Relaxed point defects in Ta10Mg21N30 (Cm)

Each is one defect in a periodic cell, named by the atoms that it adds and removes. Nearby atoms may have rearranged, and its site needn't be the most stable one. Unless it was free, the lattice is the bulk crystal's, which may come from another functional.

One interstitial H atom (HMg21N30Ta10), relaxed in r2SCAN with the lattice free:
62
Lattice="0.0186 -9.3567 0.0115 10.5052 14.0246 -8.4229 -12.8691 -14.0303 16.8684" pbc="T T T"
Ta 10.451 10.95 -8.363
Mg 8.484 9.359 -6.691
Ta 6.383 7.814 -4.997
Ta 4.242 -3.204 -3.343
Ta 4.204 3.126 -3.219
N 5.688 1.606 -3.059
N 5.679 7.741 -3.067
N 5.627 4.67 -2.905
Ta 2.113 1.431 -1.668
Mg 2.094 -4.691 -1.648
N 3.585 -3.062 -1.313
N 3.537 -0.002 -1.283
N 3.595 3.049 -1.314
N 1.432 1.615 0.331
N 1.386 -4.709 0.433
N 1.453 -1.644 0.376
Mg 2.988 3.11 0.843
Mg 3.026 -3.157 0.904
Mg 1.243 0.008 1.512
N -0.806 -9.349 1.856
N -0.625 -3.104 2.03
N -0.65 -6.285 2.054
Mg 0.941 -4.709 2.542
Mg 0.807 -1.923 2.805
Mg 0.761 1.909 2.838
H 0.757 -0.004 3.308
N -2.68 -10.973 3.683
N -2.696 -7.739 3.689
N -2.758 -4.698 3.841
Mg -1.166 -0.002 4.171
Mg -1.217 -6.17 4.331
Mg -1.238 -3.203 4.252
N 0.469 -4.709 4.68
N 0.333 -1.75 4.815
N 0.305 1.706 4.835
Mg -3.256 -10.91 5.859
Mg -3.276 -7.802 5.864
Mg -3.3 -4.636 5.914
N -1.674 -0.006 6.29
N -1.759 -6.296 6.443
N -1.741 -3.054 6.437
Mg -5.339 -6.238 7.522
Mg -5.32 -12.489 7.568
Mg -5.462 -9.321 7.619
N -3.761 -4.678 8.02
N -3.85 -11.04 8.062
Mg -2.657 -9.348 8.14
N -3.878 -7.687 8.052
Ta -2.334 -6.199 8.348
Mg -6.955 -14.076 9.201
N -5.932 -9.394 9.704
N -5.881 -12.399 9.757
N -5.892 -6.353 9.751
Ta -4.565 -10.841 10.12
Ta -4.42 -7.717 10.104
N -7.655 -14.057 11.209
N -8.034 -17.126 11.527
N -8.03 -11.007 11.49
Ta -6.591 -12.441 11.8
Mg -6.574 -9.348 11.806
Mg -8.691 -14.059 13.453
Ta -10.766 -15.7 15.164
